Relaxed structures: SrCaInN

Films of SrCaInN with (001) faces were cut to different thicknesses. Each has the bulk's composition, and bare surfaces. Indices refer to the conventional cell of the ordered crystal (Cmcm). The in-plane lattice was held at the bulk's, and all atoms relaxed.

The (001) surface of SrCaInN (Cmcm), 4.9 Å film, relaxed in r2SCAN:
8
Lattice="3.649 0 0 -1.8245 10.7734 0 0 0 15.4704" pbc="T T F"
Sr 1.824 8.036 6.315
Ca 1.824 4.799 6.545
In 1.824 0.814 6.612
N 0 6.35 6.625
N 1.824 4.423 8.845
Ca 0 5.974 8.925
In 0 9.96 8.858
Sr 0 2.737 9.156

The (001) surface of SrCaInN (Cmcm), 4.9 Å film, relaxed in PBEsol:
8
Lattice="3.6007 0 0 -1.8004 10.6012 0 0 0 15.4704" pbc="T T F"
Sr 1.8 7.919 6.312
In 1.8 0.864 6.618
Ca 1.8 4.695 6.553
N 0 6.256 6.633
N 1.8 4.345 8.837
Ca 0 5.906 8.917
In 0 9.738 8.853
Sr 0 2.683 9.158

The (001) surface of SrCaInN (Cmcm), 7.4 Å film, relaxed in r2SCAN:
12
Lattice="3.649 0 0 -1.8245 10.7734 0 0 0 17.9408" pbc="T T F"
Sr 1.824 8.085 6.258
In 1.824 0.673 6.403
Ca 1.824 4.873 6.574
N 0 6.394 6.589
Sr 0 2.67 8.97
N 1.824 4.422 8.97
Ca 0 6.082 8.97
In 0 9.992 8.97
Ca 1.824 4.873 11.366
N 0 6.394 11.351
In 1.824 0.673 11.538
Sr 1.824 8.085 11.682

The (001) surface of SrCaInN (Cmcm), 7.4 Å film, relaxed in PBEsol:
12
Lattice="3.6007 0 0 -1.8004 10.6012 0 0 0 17.9408" pbc="T T F"
Sr 1.8 7.965 6.262
In 1.8 0.684 6.422
Ca 1.8 4.771 6.591
N 0 6.294 6.601
Sr 0 2.62 8.97
N 1.8 4.353 8.97
Ca 0 6.018 8.97
In 0 9.785 8.97
N 0 6.294 11.34
Ca 1.8 4.771 11.35
In 1.8 0.684 11.519
Sr 1.8 7.965 11.679

The (001) surface of SrCaInN (Cmcm), 9.9 Å film, relaxed in r2SCAN:
16
Lattice="3.649 0 0 -1.8245 10.7734 0 0 0 20.4112" pbc="T T F"
Sr 1.824 8.095 6.345
In 1.824 0.779 6.35
Ca 1.824 4.877 6.557
N 0 6.398 6.632
Sr 0 2.631 8.918
N 1.824 4.381 8.93
In 0 10.013 8.913
Ca 0 6.007 8.994
Ca 1.824 4.766 11.417
In 1.824 0.761 11.498
N 0 6.393 11.481
Sr 1.824 8.142 11.493
N 1.824 4.375 13.78
Ca 0 5.896 13.854
Sr 0 2.678 14.066
In 0 9.994 14.061

The (001) surface of SrCaInN (Cmcm), 9.9 Å film, relaxed in PBEsol:
16
Lattice="3.6007 0 0 -1.8004 10.6012 0 0 0 20.4112" pbc="T T F"
In 1.8 0.771 6.363
Sr 1.8 7.985 6.361
Ca 1.8 4.784 6.576
N 0 6.304 6.651
Sr 0 2.576 8.921
N 1.8 4.31 8.931
In 0 9.839 8.919
Ca 0 5.939 9
Ca 1.8 4.662 11.411
In 1.8 0.762 11.492
N 0 6.291 11.48
Sr 1.8 8.025 11.49
N 1.8 4.297 13.76
Ca 0 5.817 13.835
In 0 9.831 14.049
Sr 0 2.616 14.05
